Relaxed crystal structures

KYO2 (R-3m), relaxed in LAK:
{"group": "R-3m", "cell": {"a": 3.484, "c": 18.592}, "sites": [["K", "3a", 0, 0, 0], ["Y", "3b", 0, 0, 0.5], ["O", "6c", 0, 0, 0.2293]]}

Y2AuAlO5 (P-6m2), relaxed in r2SCAN:
{"group": "P-6m2", "cell": {"a": 3.505, "c": 11.681}, "sites": [["Au", "1a", 0, 0, 0], ["O", "2g", 0, 0, 0.1731], ["Y", "2h", "1/3", "2/3", 0.2602], ["O", "2i", "2/3", "1/3", 0.347], ["Al", "1f", "2/3", "1/3", 0.5], ["O", "1d", "1/3", "2/3", 0.5]]}

Y2AgAlO5 (P-6m2), relaxed in r2SCAN:
{"group": "P-6m2", "cell": {"a": 3.48, "c": 11.87}, "sites": [["Ag", "1a", 0, 0, 0], ["O", "2g", 0, 0, 0.1735], ["Y", "2h", "1/3", "2/3", 0.2624], ["O", "2i", "2/3", "1/3", 0.3489], ["Al", "1f", "2/3", "1/3", 0.5], ["O", "1d", "1/3", "2/3", 0.5]]}

Y2AgGaO5 (P-6m2), relaxed in r2SCAN:
{"group": "P-6m2", "cell": {"a": 3.513, "c": 11.967}, "sites": [["Ag", "1a", 0, 0, 0], ["O", "2g", 0, 0, 0.1719], ["Y", "2h", "1/3", "2/3", 0.2589], ["O", "2i", "2/3", "1/3", 0.343], ["Ga", "1f", "2/3", "1/3", 0.5], ["O", "1d", "1/3", "2/3", 0.5]]}

Y2AgGaO5 (P31m), relaxed in r2SCAN:
{"group": "P31m", "cell": {"a": 6.064, "c": 11.98}, "sites": [["Ag", "3c", 0.3384, 0, 0], ["Y", "1a", 0, 0, 0.2736], ["Y", "2b", "1/3", "2/3", 0.2502], ["Y", "1a", 0, 0, 0.7631], ["Y", "2b", "1/3", "2/3", 0.7309], ["Ga", "3c", 0.668, 0, 0.5012], ["O", "1a", 0, 0, 0.4802], ["O", "2b", "1/3", "2/3", 0.5139], ["O", "3c", 0.3223, 0, 0.1718], ["O", "3c", 0.3486, 0, 0.8286], ["O", "3c", 0.6488, 0, 0.3445], ["O", "3c", 0.6893, 0, 0.6575]]}

Y6AgAu2Al3O15 (P-62m), relaxed in r2SCAN:
{"group": "P-62m", "cell": {"a": 6.052, "c": 11.762}, "sites": [["Ag", "1a", 0, 0, 0], ["Au", "2c", "1/3", "2/3", 0], ["O", "2e", 0, 0, 0.1764], ["O", "4h", "1/3", "2/3", 0.1718], ["Y", "6i", 0.3313, 0, 0.2612], ["O", "6i", 0.6643, 0, 0.3478], ["Al", "3g", 0.6681, 0, 0.5], ["O", "3g", 0.3303, 0, 0.5]]}

YAgScGaO5 (P31m), relaxed in r2SCAN:
{"group": "P31m", "cell": {"a": 5.838, "c": 12.028}, "sites": [["Ag", "3c", 0.3329, 0, 0], ["Y", "1a", 0, 0, 0.2684], ["Sc", "2b", "1/3", "2/3", 0.2486], ["Sc", "1a", 0, 0, 0.7547], ["Y", "2b", "1/3", "2/3", 0.7326], ["Ga", "3c", 0.6666, 0, 0.4973], ["O", "1a", 0, 0, 0.4708], ["O", "2b", "1/3", "2/3", 0.5141], ["O", "3c", 0.3409, 0, 0.172], ["O", "3c", 0.3263, 0, 0.8286], ["O", "3c", 0.6328, 0, 0.3391], ["O", "3c", 0.7011, 0, 0.655]]}

LaYMgO4 (I4mm), relaxed in HSEsol:
{"group": "I4mm", "cell": {"a": 3.949, "c": 11.797}, "sites": [["Mg", "2a", 0, 0, 0.988], ["La", "2a", 0, 0, 0.3267], ["Y", "2a", 0, 0, 0.6228], ["O", "4b", 0, 0.5, -0.0221], ["O", "4b", 0, 0.5, 0.2151]]}

KY2AuO4 (P-3m1), relaxed in HSEsol:
{"group": "P-3m1", "cell": {"a": 3.469, "c": 12.113}, "sites": [["Au", "1a", 0, 0, 0], ["O", "2c", 0, 0, 0.1651], ["Y", "2d", "1/3", "2/3", 0.2478], ["O", "2d", "2/3", "1/3", 0.3414], ["K", "1b", 0, 0, 0.5]]}

Y2AuAlO5 (P31m), relaxed in r2SCAN:
{"group": "P31m", "cell": {"a": 6.031, "c": 11.729}, "sites": [["Au", "3c", 0.3374, 0, 0], ["Y", "1a", 0, 0, 0.277], ["Y", "2b", "1/3", "2/3", 0.2493], ["Y", "1a", 0, 0, 0.7687], ["Y", "2b", "1/3", "2/3", 0.7273], ["Al", "3c", 0.6691, 0, 0.5014], ["O", "1a", 0, 0, 0.4819], ["O", "2b", "1/3", "2/3", 0.5129], ["O", "3c", 0.3189, 0, 0.1724], ["O", "3c", 0.3536, 0, 0.8282], ["O", "3c", 0.6473, 0, 0.3487], ["O", "3c", 0.6928, 0, 0.6537]]}
